Relaxed structures: Cu3Tc on amorphous ZrO2

The learned potential PET-MAD made the oxide and the electrode by melting and quenching. DFT then relaxed the atoms toward forces of 0.1 eV/Å.

A periodic stack of oxide and electrode (Cu74O84Tc24Zr42), relaxed in r2SCAN:
224
Lattice="10.5 0 0 0 10.5 0 0 0 26.5008" pbc="T T T"
Zr 2.189 2.981 0.259
Zr 2.184 8.317 0.277
Zr 9.755 0.638 0.37
Zr 7.487 3.209 0.603
Zr 9.868 5.977 0.639
O 3.324 4.544 0.765
O 3.557 9.644 1.006
O 0.947 9.828 1.014
O 6.131 9.889 1.125
O 6.312 7.299 1.211
O 3.385 1.687 1.333
O 0.829 4.365 1.304
O 1.015 6.969 1.268
O 0.743 1.831 1.372
O 3.599 7.028 1.353
O 8.686 4.652 1.642
O 6.079 1.954 1.683
O 5.977 4.583 1.678
O 8.664 1.906 1.878
O 8.864 9.86 1.869
O 9.029 7.147 2.085
Zr 4.853 8.519 2.24
Zr 2.312 5.538 2.342
Zr 2.171 0.405 2.358
Zr 7.262 0.41 2.664
Zr 7.315 6.125 2.668
Zr 10.343 3.035 2.911
Zr 5.525 3.272 3.337
O 3.651 4.394 3.453
Zr 9.479 8.618 3.473
O 3.264 9.548 3.512
O 5.492 6.958 3.627
O 1.548 2.01 3.749
O 5.822 9.636 3.686
O 0.669 4.73 3.809
O 4.138 1.723 3.888
O 0.68 9.9 3.902
O 7.248 4.485 3.951
O 2.673 6.824 3.997
O 6.755 1.722 4.195
O 7.978 7.343 4.274
O 8.237 9.929 4.403
O 9.512 2.06 4.535
O 0.249 7.517 4.784
Zr 2.071 8.547 4.965
Zr 4.284 6.004 5.137
Zr 4.456 0.209 5.263
Zr 3.097 2.985 5.273
O 5.148 4.085 5.333
Zr 6.492 8.32 5.271
Zr 0.547 0.996 5.466
O 4.36 8.377 5.633
Zr 0.618 5.717 5.651
Zr 7.893 1.112 5.846
O 2.58 4.908 5.862
O 2.382 10.383 5.89
Zr 7.264 4.711 5.986
O 9.265 5.138 6.093
O 6.162 6.431 6.107
O 6.309 10.252 6.22
O 1.365 2.576 6.327
O 4.128 1.752 6.428
O 9.598 0.365 6.671
O 7.436 2.843 6.691
Cu 3.157 5.576 7.595
Cu 4.434 7.906 7.799
Cu 2.848 9.906 7.797
Cu 1.947 7.596 7.876
Cu 9.292 5.523 8.06
Cu 6.611 9.46 8.05
Cu 1.078 2.905 8.193
Cu 7.659 3.357 8.539
Cu 10.231 7.797 8.481
Cu 9.107 9.976 8.491
Cu 5.383 5.409 8.688
Cu 7.79 7.49 8.873
Cu 1.167 5.288 9.058
Cu 3.416 3.779 9.177
Cu 7.391 1.109 9.386
Cu 2.76 1.184 9.402
Cu 0.994 9.884 9.412
Cu 4.931 10.318 9.502
Cu 3.535 6.502 9.678
Cu 9.749 3.82 9.773
Cu 9.969 1.372 9.934
Cu 7.437 5.284 9.902
Cu 3.126 8.864 9.933
Cu 5.671 3.345 10.016
Cu 5.57 7.846 10.01
Cu 9.562 6.399 10.277
Cu 7.468 9.442 10.328
Cu 1.512 3.066 10.454
Cu 1.366 7.18 10.553
Cu 9.8 8.889 10.77
Cu 7.852 2.938 10.99
Cu 5.931 1.023 11.315
Cu 3.791 2.311 11.274
Cu 1.438 0.932 11.44
Cu 7.549 7.235 11.545
Cu 0.529 4.929 11.55
Tc 3.155 4.859 11.567
Tc 5.405 5.64 11.554
Cu 8.4 0.752 11.765
Cu 3.709 10.304 11.808
Cu 1.476 9.116 11.93
Cu 8.624 4.996 12.054
Tc 3.604 7.522 12.12
Cu 10.168 2.573 12.158
Cu 5.956 9.234 12.187
Cu 5.889 3.111 12.448
Tc 10.371 7.136 12.702
Cu 8.465 9.096 12.797
Cu 10.332 0.103 13.146
Tc 2.027 3.079 13.12
Tc 1.869 6.021 13.419
Cu 8.224 2.746 13.563
Cu 6.844 4.884 13.588
Tc 5.506 7.113 13.631
Cu 2.12 0.35 13.701
Cu 6.813 0.736 13.689
Tc 4.302 1.579 13.686
Cu 10.152 4.522 13.822
Tc 4.204 4.643 13.913
Cu 8.31 6.717 13.963
Cu 1.925 8.479 14.23
Tc 4.474 9.467 14.292
Cu 9.868 8.522 14.821
Tc 7.001 8.858 14.763
Tc 0.052 2.285 15.002
Cu 8.87 0.191 15.071
Tc 5.892 2.895 15.121
Tc 1.846 4.289 15.316
Tc 3.606 6.852 15.374
Tc 2.844 2.028 15.518
Cu 10.488 6.259 15.495
Tc 8.305 4.585 15.669
Cu 5.974 5.64 15.674
Cu 0.958 10.384 15.771
Tc 5.513 0.482 16.006
Tc 7.997 2.236 16.178
Tc 7.983 7.151 16.451
Tc 5.498 8.197 16.533
Cu 3.237 9.638 16.523
Cu 4.099 4.41 16.56
Cu 1.367 8.032 16.567
Tc 10.336 3.883 16.944
Cu 9.769 9.148 17.186
Cu 7.532 9.862 17.167
Cu 10.043 1.12 17.308
Cu 1.865 5.81 17.343
Cu 6.379 3.765 17.535
Cu 4.444 2.11 17.632
Cu 2.116 0.93 17.747
Cu 2.302 3.407 17.747
Cu 5.675 6.033 17.952
Tc 9.948 6.688 18.03
Cu 3.471 7.595 18.03
Tc 8.579 4.965 18.233
Cu 6.816 1.424 18.29
Cu 5.164 9.997 18.364
Cu 7.216 7.767 18.704
Cu 4.416 4.146 18.967
O 2.206 0.637 19.686
O 10.366 7.021 20.01
O 2.983 7.766 19.999
O 7.245 1.304 20.215
Zr 1.988 2.585 20.199
O 8.488 4.518 20.378
O 1.912 4.788 20.428
O 0.009 2.883 20.529
O 6.881 7.283 20.589
O 5.052 10.051 20.585
O 4.778 5.096 20.676
Zr 2.974 9.623 20.725
Zr 8.569 2.457 21.023
Zr 10.472 5.155 20.967
Zr 6.693 5.342 21.087
Zr 3.191 6.169 21.261
O 3.605 2.356 21.401
Zr 5.536 1.492 21.48
O 1.061 9.638 21.549
Zr 10.097 8.241 21.614
O 8.413 9.291 21.607
O 6.771 3.226 21.849
Zr 6.334 8.782 21.779
O 1.377 6.827 22.295
O 9.216 6.492 22.406
O 4.558 7.723 22.384
O 6.544 0.167 22.691
O 9.091 1.541 22.816
O 0.284 4.339 22.797
O 3.286 10.012 22.771
O 1.488 1.865 23.006
O 3.04 4.888 22.955
O 6.569 5.587 23.081
O 5.077 2.211 23.37
Zr 3.201 2.916 23.542
Zr 1.335 10.398 23.525
O 10.137 9.121 23.598
Zr 8.402 10.193 23.612
O 7.244 8.347 23.819
O 8.452 3.992 23.877
Zr 1.462 5.696 23.994
Zr 6.367 3.644 24.054
Zr 10.161 2.842 24.152
Zr 8.287 6.136 24.164
Zr 4.009 8.518 24.205
O 1.561 3.702 24.94
O 4.614 4.339 24.914
O 0.18 0.874 25.028
O 2.293 9.404 25.028
O 10.232 5.713 25.129
O 2.646 6.974 25.122
O 5.19 9.872 25.186
O 3.353 1.84 25.367
O 5.288 7.299 25.368
O 6.373 2.196 25.666
O 8.209 10.195 25.666
O 6.982 4.869 25.781
O 9.192 2.612 26.023
O 8.414 7.194 25.957
Zr 6.866 8.56 26.03
Zr 4.894 0.957 26.476
Zr 5.006 5.573 26.46

A periodic stack of oxide and electrode (Cu74O84Tc24Zr42), relaxed in r2SCAN:
224
Lattice="10.5 0 0 0 10.5 0 0 0 26.6722" pbc="T T T"
Zr 6.575 8.425 0.129
Zr 4.076 0.027 0.29
Zr 7.911 1.828 0.412
Zr 3.647 3.431 0.595
O 7.014 10.468 0.885
O 7.526 3.865 0.983
O 10.235 4.953 1.108
O 5.942 6.62 1.144
O 1.838 2.668 1.183
O 9.801 2.462 1.275
Zr 9.679 6.872 1.285
O 4.85 8.929 1.326
O 2.235 10.435 1.284
O 4.616 1.633 1.605
O 2.439 7.465 1.556
O 8.096 8.267 1.635
O 10.371 10.47 1.913
O 3.916 4.853 2.012
Zr 4.244 7.123 2.259
Zr 8.334 10.046 2.485
O 7.749 1.697 2.573
Zr 8.812 3.898 2.643
Zr 1.636 8.978 2.624
Zr 0.939 1.749 2.694
O 0.005 7.845 2.935
O 8.815 5.962 3.061
Zr 5.709 1.329 3.4
O 10.368 3.095 3.743
O 3.389 8.609 3.659
O 6.648 9.973 3.674
O 2.525 2.774 3.887
O 5.69 3.288 3.855
Zr 3.846 4.388 4.022
O 1.418 0.106 4.055
O 5.025 6.309 4.063
O 2.424 5.726 4.401
O 9.16 9.639 4.43
O 8.182 3.883 4.628
Zr 9.368 7.246 4.588
O 4.135 0.819 4.753
O 6.751 1.348 5.393
O 7.568 7.753 5.41
Zr 3.584 9.514 5.429
O 0.671 8.129 5.578
Zr 7.399 9.968 5.681
Zr 2.557 2.121 5.824
Zr 6.612 3.347 5.832
Zr 9.899 3.57 5.846
O 10.06 5.755 5.793
Zr 5.643 7.041 5.824
Zr 0.219 10.183 5.826
O 0.404 1.747 5.972
O 4.226 3.408 5.955
Zr 1.679 6.298 6.112
O 5.481 9.22 6.155
O 1.519 4.041 6.278
O 3.531 7.467 6.267
O 6.262 5.284 6.401
O 2.248 0.033 6.582
O 9.039 10.29 6.879
O 8.316 3.135 7.026
Cu 4.215 3.559 7.923
Cu 5.658 10.244 8.01
Cu 9.996 5.913 8.08
Cu 3.593 6.707 8.153
Cu 3.183 0.255 8.306
Tc 1.712 4.358 8.307
Cu 5.945 5.718 8.289
Cu 7.848 7.516 8.417
Cu 8.348 9.935 8.68
Cu 7.206 1.678 8.845
Cu 8.351 3.896 8.899
Cu 0.138 1.917 9.007
Cu 2.101 8.559 9.016
Cu 5.634 8.072 9.134
Cu 10.147 8.137 9.344
Cu 4.829 1.576 9.446
Cu 2.589 2.395 9.565
Cu 6.013 3.673 9.626
Tc 3.609 4.944 9.942
Tc 1.382 6.263 9.961
Tc 0.016 4.242 10.107
Cu 8.691 6.106 10.105
Cu 1.762 0.108 10.216
Cu 6.491 10.314 10.215
Cu 4.053 9.906 10.469
Cu 3.733 7.473 10.575
Cu 9.921 10.347 10.617
Tc 6.078 6.03 10.727
Cu 8.13 8.519 10.695
Cu 8.808 2.086 10.784
Cu 0.934 1.996 11.297
Cu 1.252 8.455 11.296
Cu 6.302 2.005 11.39
Tc 7.658 4.274 11.645
Cu 5.822 8.46 11.612
Cu 3.498 1.658 11.788
Cu 2.059 4.029 11.868
Tc 4.707 4.183 11.882
Tc 10.329 6.106 12.115
Cu 7.846 0.16 12.17
Cu 2.534 6.291 12.331
Tc 7.835 6.697 12.514
Tc 9.961 3.655 12.637
Cu 5.387 0.046 12.676
Cu 3.539 8.707 12.727
Cu 9.634 8.967 12.69
Cu 1.725 10.422 12.682
Cu 10.033 1.02 12.894
Tc 5.047 6.496 12.975
Cu 5.24 2.304 13.55
Tc 7.899 2.391 13.528
Cu 1.188 7.912 13.615
Cu 7.186 8.886 13.634
Cu 1.669 2.392 13.686
Cu 3.536 0.789 14.138
Cu 3.424 4.079 14.123
Cu 6.204 4.404 14.084
Tc 0.917 5.325 14.312
Tc 8.7 5.003 14.466
Tc 9.343 7.389 14.67
Tc 3.397 6.686 14.762
Cu 5.019 8.772 14.775
Tc 8.562 0.28 14.851
Cu 6.59 6.682 14.923
Tc 0.341 10.121 14.895
Tc 10.048 2.797 15.042
Cu 2.673 9.249 15.008
Cu 6.034 0.523 15.181
Cu 1.828 1.379 15.936
Cu 5.093 2.881 15.861
Cu 7.169 8.774 16.018
Cu 7.646 2.442 16.134
Tc 1.142 7.354 16.136
Cu 1.866 3.743 16.18
Cu 3.933 0.256 16.443
Tc 4.064 5.202 16.4
Cu 6.762 4.729 16.479
Tc 10.225 5.221 16.555
Tc 9.611 8.929 16.603
Cu 8.143 6.664 16.869
Cu 10.001 1.072 16.996
Cu 3.591 8.128 16.996
Cu 5.749 6.967 17.291
Cu 1.528 9.732 17.257
Cu 7.775 0.188 17.428
Cu 3.478 2.422 17.595
Tc 2.115 5.852 17.619
Cu 5.606 9.463 17.63
Cu 5.768 1.426 17.735
Cu 0.023 3.236 17.985
Cu 5.558 3.802 18.317
Cu 8.44 4.691 18.259
Cu 10.048 7.23 18.39
Cu 1.484 1.315 18.456
Cu 8.157 2.341 18.483
Cu 7.78 8.486 18.492
Cu 3.479 10.342 18.665
Cu 10.099 9.918 18.838
O 2.29 6.319 19.584
O 4.911 3.618 20.162
O 3.796 9.251 20.22
Zr 0.65 5.24 20.345
O 9.701 6.602 20.278
O 1.549 3.367 20.359
Zr 7.677 0.086 20.5
O 8.296 2.158 20.503
O 7.486 8.596 20.466
O 9.9 0.054 20.688
O 5.903 0.975 20.903
Zr 10.348 2.236 20.854
Zr 3.272 7.436 20.939
Zr 6.648 3.316 21.18
Zr 3.37 3.875 21.522
Zr 4.143 0.247 21.591
O 4.508 6.048 21.613
Zr 8.251 7.064 21.604
O 9.901 4.028 21.747
O 3.022 1.861 21.79
O 7.303 5.165 21.765
O 1.946 5.402 22.039
O 1.801 8.2 22.062
Zr 0.372 9.748 22.3
O 9.507 8.359 22.589
O 5.209 3.75 22.706
O 10.403 1.419 22.775
O 6.635 7.661 22.828
O 4.415 8.921 22.752
O 7.727 10.478 22.773
O 7.587 2.623 23.049
O 2.265 10.365 23.026
Zr 5.641 6.031 23.385
O 4.896 0.922 23.475
O 8.901 6.261 23.528
O 2.856 3.54 23.624
Zr 8.865 4.264 23.574
Zr 6.223 9.494 23.772
Zr 2.783 8.494 24.039
Zr 2.596 1.578 24.098
O 3.662 6.598 24.098
Zr 8.862 1.014 24.207
Zr 1.98 5.367 24.197
Zr 5.71 2.672 24.401
O 10.376 9.83 24.37
O 6.937 4.646 24.455
O 1.146 7.291 24.465
O 0.152 4.634 24.633
Zr 9.527 7.812 24.714
O 7.788 8.956 25.069
O 6.949 1.383 25.274
O 9.056 2.905 25.293
O 5.949 6.918 25.29
O 1.083 1.684 25.435
O 5.21 9.537 25.532
O 2.548 9.845 25.555
O 3.915 1.8 25.696
O 5.206 3.944 26.044
O 2.298 4.454 26.08
O 9.234 0.541 26.209
O 8.465 6.571 26.279
Zr 0.381 3.513 26.421
Zr 6.72 5.348 26.426
Zr 0.595 10.295 26.449
O 10.476 8.337 26.659

A periodic stack of oxide and electrode (Cu74O84Tc24Zr42), relaxed in r2SCAN:
224
Lattice="10.5 0 0 0 10.5 0 0 0 26.6905" pbc="T T T"
Zr 7.931 9.582 0.046
O 4.449 10.395 0.007
O 3.633 3.426 0.123
O 8.735 4.479 0.125
Zr 6.284 6.511 0.118
Zr 1.3 5.826 0.177
Zr 3.447 8.684 0.199
Zr 7.56 2.72 0.275
O 0.213 1.195 0.468
Zr 1.732 2.568 0.716
O 5.67 1.937 0.824
O 4.516 6.958 0.827
O 8.127 0.899 0.969
O 6.389 4.557 1.124
O 6.387 9.197 1.339
O 2.103 7.397 1.375
O 7.789 6.892 1.47
O 1.525 4.394 1.618
O 10.311 6.373 1.607
O 3.211 1.489 1.84
Zr 4.715 3.715 1.819
O 9.134 9.273 1.845
Zr 5.15 0.342 2.129
Zr 8.719 5.148 2.141
Zr 9.684 0.886 2.317
O 8.501 2.94 2.344
O 3.799 9.239 2.307
Zr 0.401 8.065 2.61
O 0.823 2.205 2.801
O 0.828 10.079 2.84
O 3.617 5.081 2.938
Zr 3.77 7.169 2.996
Zr 7.417 8.377 2.981
O 5.326 2.441 3.222
O 5.858 7.058 3.213
O 6.7 10.342 3.473
Zr 2.277 0.848 3.565
Zr 1.553 4.219 3.742
O 9.998 4.508 3.735
O 7.415 4.934 3.887
O 9.331 7.673 3.928
O 1.844 7.527 3.971
O 9.116 1.065 4.322
O 2.8 2.762 4.355
O 4.088 0.414 4.488
Zr 8.438 3.181 4.457
O 4.173 7.048 5.037
Zr 6.166 6.228 5.117
O 7.109 8.345 5.097
Zr 4.763 2.797 5.174
Zr 7.089 0.071 5.423
O 6.828 2.127 5.404
O 1.863 5.13 5.446
O 1.559 0.456 5.527
O 5.255 4.588 5.737
O 9.73 2.858 6.036
Zr 2.262 6.975 5.984
Zr 9.034 7.754 5.987
Zr 10.306 0.957 6.281
O 7.923 6.123 6.339
O 8.892 9.897 6.294
Zr 3.595 0.024 6.483
O 0.4 7.557 6.487
O 5.613 10.283 6.69
O 3.902 2.033 6.846
O 3.063 8.667 7.052
Cu 9.548 3.486 7.827
Cu 3.63 3.423 8.215
Cu 8.436 5.736 8.196
Cu 4.342 7.592 8.235
Cu 8.461 9.804 8.334
Cu 1.988 1.576 8.405
Cu 5.571 5.432 8.499
Cu 6.129 0.094 8.585
Cu 6.76 7.638 8.634
Cu 1.192 4.037 8.749
Cu 2.986 5.659 8.677
Cu 0.256 10.414 8.737
Cu 2.575 9.585 8.96
Cu 8.106 1.71 9.058
Cu 5.641 2.533 9.14
Cu 0.519 6.468 9.091
Cu 9.033 7.809 9.606
Cu 10.409 2.17 9.735
Cu 9.482 4.365 10.036
Cu 4.825 9.145 10.01
Cu 4.007 0.901 10.059
Cu 2.81 7.473 10.293
Cu 2.599 2.907 10.421
Cu 4.442 4.559 10.38
Cu 7.479 5.815 10.372
Cu 0.65 8.716 10.45
Cu 1.542 0.706 10.606
Cu 5.31 6.827 10.599
Cu 7.099 8.869 10.611
Cu 7.157 3.368 10.671
Tc 9.127 10.385 10.708
Cu 6.521 0.883 10.802
Cu 1.79 5.311 10.775
Cu 3.027 9.585 11.468
Tc 9.956 6.405 11.608
Cu 4.866 2.578 11.655
Tc 8.943 1.822 12.042
Cu 0.626 3.279 11.982
Cu 3.117 4.104 12.437
Cu 3.635 6.498 12.412
Cu 7.379 7.187 12.364
Cu 5.199 8.444 12.426
Tc 8.44 4.575 12.489
Tc 5.988 4.829 12.5
Cu 1.521 7.979 12.523
Cu 2.73 1.551 12.672
Tc 9.507 8.658 12.675
Tc 0.591 0.012 12.758
Cu 4.938 0.43 12.798
Tc 7.361 10.035 12.88
Tc 6.873 2.241 13.217
Tc 1.092 5.573 13.194
Cu 2.916 9.739 13.771
Cu 4.688 3.231 14.158
Cu 1.893 3.19 14.309
Tc 9.033 6.263 14.33
Cu 6.114 6.621 14.329
Tc 9.231 0.936 14.391
Tc 9.811 3.475 14.377
Cu 3.437 5.29 14.568
Cu 2.583 7.484 14.572
Cu 5.233 9.26 14.702
Tc 8.003 8.466 14.83
Tc 0.337 8.72 14.875
Cu 3.868 1.141 15.047
Tc 7.257 4.136 14.952
Tc 1.07 0.787 15.055
Tc 6.927 0.609 15.211
Tc 0.907 5.57 15.508
Cu 5.231 4.995 16.046
Cu 4.456 7.383 16.011
Cu 2.977 9.563 16.091
Cu 3.313 3.284 16.244
Tc 5.87 2.431 16.41
Cu 8.568 2.356 16.537
Tc 9.229 4.85 16.519
Cu 0.845 3.207 16.591
Cu 9.123 10.016 16.571
Tc 7.233 6.495 16.682
Tc 9.761 7.459 16.755
Cu 6.325 8.904 16.909
Cu 1.906 7.566 16.971
Cu 3.129 5.588 17.128
Cu 4.824 0.276 17.198
Cu 2.454 1.271 17.28
Cu 0.912 9.69 17.336
Cu 10.44 1.315 17.653
Cu 7.342 0.516 17.751
Cu 7.152 4.168 17.937
Cu 0.741 5.641 18.041
Cu 4.678 3.96 18.112
Cu 3.992 8.625 18.07
Tc 5.42 6.498 18.188
Cu 2.22 3.738 18.514
Cu 8.046 8.3 18.558
Cu 10.001 3.583 18.685
Cu 8.849 5.946 18.83
Cu 0.168 7.894 18.962
Zr 5.863 1.805 19.596
O 7.508 0.616 19.709
O 7.195 3.279 19.88
O 2.41 5.016 20.226
O 5.202 6.76 20.199
O 7.245 8.555 20.558
O 4.485 2.97 20.671
O 10.276 3.523 20.75
Zr 4.337 4.998 20.715
O 4.983 0.311 20.849
O 0.837 7.631 20.751
Zr 5.068 8.753 20.78
O 10.407 0.071 20.864
O 8.941 5.744 20.928
Zr 0.639 5.617 20.956
Zr 8.424 10.226 21.249
Zr 8.224 3.761 21.437
O 2.34 0.553 21.605
O 3.308 8.42 21.834
Zr 1.288 9.331 21.824
O 6.512 5.151 21.894
Zr 0.539 1.877 21.958
Zr 7.622 6.982 21.977
O 8.807 1.756 22.114
Zr 3.975 1.657 22.273
O 2.283 2.925 22.292
O 9.194 8.479 22.39
O 6.101 2.417 22.569
O 5.844 7.969 22.691
O 4.014 5.397 22.792
O 1.401 5.719 22.815
O 7.212 10.302 22.911
O 0.486 0.386 23.434
O 0.166 3.419 23.507
O 7.933 3.825 23.536
Zr 3.12 7.134 23.548
O 1.314 8.241 23.597
Zr 5.753 4.278 23.691
O 8.637 6.279 23.656
O 4.565 0.498 23.938
Zr 7.523 1.652 23.85
Zr 2.113 4.122 23.997
O 3.984 3.118 24.071
Zr 9.908 7.776 24.203
Zr 5.827 9.35 24.252
Zr 9.441 4.385 24.846
O 4.128 8.265 24.902
O 6.041 5.564 25.113
O 6.256 2.802 25.227
O 2.592 5.955 25.188
Zr 0.738 0.231 25.427
O 6.918 0.265 25.384
O 8.85 2.327 25.364
O 9.543 9.334 25.444
O 10.35 6.273 25.506
O 2.316 1.53 25.602
O 6.929 8.139 25.583
Zr 4.455 1.742 25.736
O 0.986 3.943 25.84
O 1.694 9.223 26.178

A periodic stack of oxide and electrode (Cu74O84Tc24Zr42), relaxed in r2SCAN:
224
Lattice="10.5 0 0 0 10.5 0 0 0 26.6935" pbc="T T T"
O 4.397 2.336 0.019
O 2.436 0.346 0.548
Zr 9.706 3.909 0.54
Zr 6.759 5.509 0.464
Zr 3.518 7.18 0.45
Zr 8.565 8.965 0.466
O 4.691 8.9 0.688
O 8.382 2.143 0.774
O 0.962 2.612 0.753
O 1.787 8.104 1.008
Zr 6.303 2.139 1.174
O 0.552 5.151 1.177
O 10.33 10.38 1.233
O 4.973 6.065 1.338
O 7.13 7.662 1.31
O 9.668 7.734 1.617
O 2.98 3.903 1.701
O 6.069 4.003 1.89
O 8.284 5.193 1.908
O 7.718 10.107 1.914
O 5.08 0.725 1.98
Zr 1.727 9.789 2.217
Zr 0.901 6.675 2.402
Zr 5.816 9.259 2.435
Zr 9.222 1.108 2.6
O 9.739 3.112 2.722
O 3.1 6.771 2.672
Zr 1.427 3.102 2.925
Zr 4.198 4.901 2.937
Zr 8.235 7.127 3.102
O 7.285 1.932 3.207
O 0.985 0.973 3.317
O 3.672 9.54 3.36
Zr 7.594 3.986 3.524
O 1.566 4.97 3.658
O 6.152 7.745 3.743
O 1.305 8.513 3.694
O 3.39 2.691 3.817
O 10.091 6.611 3.914
O 5.66 4.199 4.229
Zr 4.164 0.934 4.36
O 6.054 10.313 4.367
O 8.518 8.566 4.494
O 9.213 0.869 4.631
O 7.851 5.68 4.553
Zr 3.197 7.698 4.65
O 3.735 5.638 4.902
O 0.858 2.966 5.13
Zr 7.306 1.258 5.383
Zr 0.656 0.955 5.529
O 7.934 3.278 5.532
O 2.663 0.523 5.619
Zr 1.46 4.915 5.702
Zr 10.103 7.74 5.675
Zr 6.674 8.492 5.69
O 5.322 1.996 5.774
O 1.681 7.072 5.823
O 4.63 8.226 6.013
Zr 4.775 4.084 6.051
O 0.114 9.593 6.27
O 10.168 5.578 6.428
Zr 8.177 5.06 6.603
O 8.184 7.287 6.63
O 7.264 10.175 6.614
O 2.886 4.13 6.827
O 6.135 5.297 6.767
Cu 2.806 0.75 7.622
Cu 5.164 1.893 8.042
Cu 4.291 7.756 7.984
Cu 0.472 9.821 8.184
Cu 6.923 0.234 8.468
Cu 6.006 5.965 8.578
Cu 8.343 7.357 8.562
Cu 9.695 3.53 8.747
Cu 3.177 3.715 8.669
Cu 9.244 1.087 8.755
Cu 4.573 10.005 8.781
Cu 1.929 7.614 8.852
Cu 1.039 1.784 9.044
Cu 10.387 5.961 9.122
Cu 7.432 2.535 9.255
Cu 7.991 4.999 9.592
Cu 5.462 3.752 9.704
Cu 3.871 5.903 9.71
Cu 6.138 8.04 9.655
Cu 8.25 9.414 9.899
Tc 2.244 10.01 9.931
Tc 3.587 1.63 9.966
Cu 1.212 4.018 10.126
Cu 10.392 8.196 10.14
Cu 10.326 0.087 10.663
Tc 3.764 8.223 10.688
Cu 5.895 10.18 10.713
Cu 9.782 2.501 10.922
Cu 8.191 7.134 10.866
Cu 6.016 5.666 11.063
Tc 1.724 6.445 11.139
Cu 7.934 0.97 11.234
Cu 9.8 5.003 11.299
Tc 3.464 3.85 11.371
Cu 7.551 3.529 11.585
Cu 5.65 1.972 11.655
Tc 1.629 1.87 11.764
Tc 3.639 0.318 12.061
Cu 6.168 7.818 12.168
Tc 1.52 9.153 12.167
Cu 8.785 9.302 12.234
Cu 10.056 7.205 12.438
Tc 3.827 6.136 12.514
Cu 7.928 5.648 12.712
Tc 1.334 4.574 12.863
Cu 10.02 0.847 12.968
Cu 6.478 10.061 12.979
Cu 5.57 4.107 13.051
Tc 3.973 8.581 13.223
Tc 3.586 2.446 13.374
Tc 9.596 3.433 13.38
Cu 7.412 1.828 13.501
Tc 1.848 7.112 13.687
Cu 7.994 7.787 13.927
Cu 5.975 6.225 14.098
Tc 2.008 0.058 14.247
Cu 10.388 9.022 14.198
Cu 4.733 0.367 14.342
Tc 1.432 2.518 14.523
Cu 9.763 6.015 14.542
Tc 7.658 4.217 14.739
Cu 8.155 10.161 14.708
Cu 5.631 2.567 15.074
Tc 5.803 8.682 15.233
Tc 3.724 6.786 15.258
Cu 10.102 0.99 15.363
Cu 3.516 4.01 15.385
Cu 1.449 5.151 15.44
Tc 9.964 3.668 15.834
Cu 7.921 1.978 15.95
Tc 3.386 9.141 15.906
Cu 3.494 1.539 15.999
Cu 9.21 8.172 16.038
Cu 7.425 6.49 16.066
Cu 5.584 4.863 16.24
Cu 1.174 7.359 16.237
Tc 6.169 0.174 16.428
Cu 0.774 9.678 16.512
Cu 9.751 6.01 17.08
Cu 8.805 10.417 17.127
Tc 1.242 2.007 17.221
Cu 3.103 5.579 17.34
Cu 5.263 7.047 17.322
Cu 7.997 4.288 17.356
Cu 6.199 2.778 17.54
Cu 7.24 8.592 17.52
Cu 3.534 3.234 17.799
Cu 2.632 0.02 17.897
Tc 1.008 4.125 17.861
Cu 9.282 2.164 18.006
Cu 2.617 7.993 18.106
Cu 4.653 1.201 18.174
Cu 4.919 9.321 18.216
Cu 9.659 8.294 18.332
Cu 7.694 6.427 18.517
Cu 5.151 4.892 18.598
Cu 0.339 0.255 18.675
Cu 7.031 0.396 18.756
O 0.78 4.318 19.911
O 10.272 9.332 19.928
O 2.071 7.385 20.007
O 4.288 9.11 20.113
O 7.858 5.302 20.18
Zr 2.759 4.044 20.416
O 4.288 5.424 20.485
Zr 3.325 0.462 20.585
O 7.639 0.13 20.73
O 5.927 7.358 20.682
Zr 9.512 4.412 20.858
O 8.539 2.536 20.955
Zr 9.661 0.551 21.143
O 3.057 2.302 21.136
Zr 3.768 7.353 21.111
Zr 6.128 9.31 21.167
Zr 0.551 7.964 21.275
Zr 6.334 5.559 21.45
O 5.21 0.664 21.552
O 9.973 6.363 21.729
O 2.191 9.846 21.79
Zr 6.839 1.906 21.943
O 5.824 3.681 21.951
O 0.437 1.728 22.127
O 2.162 4.482 22.407
O 10.015 9.419 22.392
O 4.553 8.661 22.594
O 2.152 7.388 22.715
O 9.67 4.019 22.851
O 7.064 8.581 22.887
O 4.782 6.143 23.055
O 8.213 0.777 23.265
O 7.405 5.525 23.254
Zr 0.931 3.134 23.413
Zr 2.738 9.234 23.69
O 6.582 2.476 23.907
Zr 8.698 9.263 23.92
Zr 9.419 5.729 24.085
Zr 2.766 5.782 24.086
Zr 5.823 4.363 24.213
Zr 5.627 7.968 24.332
O 9.714 7.635 24.453
O 3.873 4.074 24.565
O 0.856 5.037 24.556
O 4.425 9.942 24.721
O 1.346 10.043 24.811
O 1.909 2.21 25
O 3.482 7.628 24.983
Zr 7.935 1.729 25.206
O 9.84 2.573 25.332
O 5.844 6.208 25.456
O 7.28 8.627 25.452
O 9.17 10.447 25.63
O 8.757 5.276 25.963
Zr 0.63 0.884 26.096
O 6.698 3.69 26.074
O 2.793 5.545 26.223
O 6.439 0.799 26.262
Zr 2.8 3.48 26.412
Zr 4.355 0.282 26.515
